Relaxed structures from a DFT study of an adlayer of atomic N on Mo(111)

They can include metastable forms and reference structures, such as a clean host or a free molecule. Learned potentials proposed many of the starting structures, and made any amorphous part.

A slab (Mo84N25), relaxed in rev-vdW-DF2 with the first 42 atoms held:
109
Lattice="11.7814 0 0 -5.8907 10.203 0 0 0 25" pbc="T T F"
Mo 9.257 0.486 6
Mo 1.683 1.943 6
Mo 5.891 3.401 6
Mo -1.683 4.859 6
Mo 2.525 6.316 6
Mo 6.732 7.774 6
Mo -0.841 9.231 6
Mo 6.732 0.972 6.909
Mo -0.841 2.429 6.909
Mo 3.366 3.887 6.909
Mo 7.574 5.344 6.909
Mo 0 6.802 6.909
Mo 4.208 8.26 6.909
Mo -3.366 9.717 6.909
Mo 0 0 7.818
Mo 4.208 1.458 7.818
Mo 8.415 2.915 7.818
Mo 0.842 4.373 7.818
Mo 5.049 5.83 7.818
Mo -2.525 7.288 7.818
Mo 1.683 8.745 7.818
Mo 9.257 0.486 8.727
Mo 1.683 1.943 8.727
Mo 5.891 3.401 8.727
Mo -1.683 4.859 8.727
Mo 2.525 6.316 8.727
Mo 6.732 7.774 8.727
Mo -0.841 9.231 8.727
Mo 6.732 0.972 9.636
Mo -0.841 2.429 9.636
Mo 3.366 3.887 9.636
Mo 7.574 5.344 9.636
Mo 0 6.802 9.636
Mo 4.208 8.26 9.636
Mo -3.366 9.717 9.636
Mo 0 0 10.545
Mo 4.208 1.458 10.545
Mo 8.415 2.915 10.545
Mo 0.842 4.373 10.545
Mo 5.049 5.83 10.545
Mo -2.525 7.288 10.545
Mo 1.683 8.745 10.545
Mo 1.632 1.965 11.446
Mo -0.814 9.256 11.424
Mo 9.255 0.52 11.478
Mo 5.897 3.402 11.502
Mo -1.685 4.867 11.508
Mo 2.507 6.308 11.458
Mo 6.718 7.731 11.49
Mo 6.818 1 12.33
Mo 4.208 8.232 12.304
Mo -3.396 9.705 12.284
Mo -0.837 2.436 12.43
Mo 3.34 3.878 12.376
Mo 7.579 5.324 12.444
Mo 0.016 6.849 12.37
Mo 4.031 1.515 13.193
Mo -2.54 7.335 13.183
Mo 1.704 8.799 13.295
Mo 5.886 10.066 13.263
Mo 0.835 4.363 13.356
Mo 4.992 5.758 13.373
Mo 8.447 2.971 13.495
Mo 5.832 3.133 14.141
Mo 2.461 6.261 14.126
Mo -0.804 9.588 14.095
Mo 1.642 1.755 14.203
Mo 9.392 0.575 14.267
Mo -1.647 5.133 14.335
Mo 6.851 7.037 14.741
N -1.91 8.068 14.885
N 5.195 1.357 14.978
Mo 4.216 8.337 14.954
N 2.045 7.965 15.073
N 6.223 8.89 15.06
Mo -3.513 9.285 15.088
Mo -0.802 2.852 15.171
N 1.138 3.442 15.254
N 5.278 4.678 15.279
Mo 7.045 0.708 15.42
N 9.101 3.665 15.437
Mo 3.329 3.687 15.475
Mo -0.052 7.466 15.545
N 1.865 0.828 15.956
N -0.143 9.438 16.003
N 10.168 1.27 16.067
Mo 7.366 4.221 16.071
N 2.686 5.474 16.125
N -1.158 5.916 16.177
N 7.326 6.223 16.373
Mo 0.044 0.166 16.462
Mo 0.697 4.985 16.657
Mo 4.546 5.976 16.728
N 3.585 2.585 16.781
Mo 4.174 0.589 16.878
Mo -2.669 7.079 17.047
N 3.937 7.959 16.955
Mo 2.163 8.552 16.963
N -2.722 9.07 16.978
N 7.894 0.258 17.251
N 0.877 7.169 17.281
Mo 8.81 1.963 17.468
N 7.26 3.257 17.525
N 6.026 9.786 18.013
N 0.549 4.257 18.143
N 4.991 0.644 18.327
N 4.819 5.439 18.275
N -2.542 6.774 18.669
N 9.614 1.999 18.916
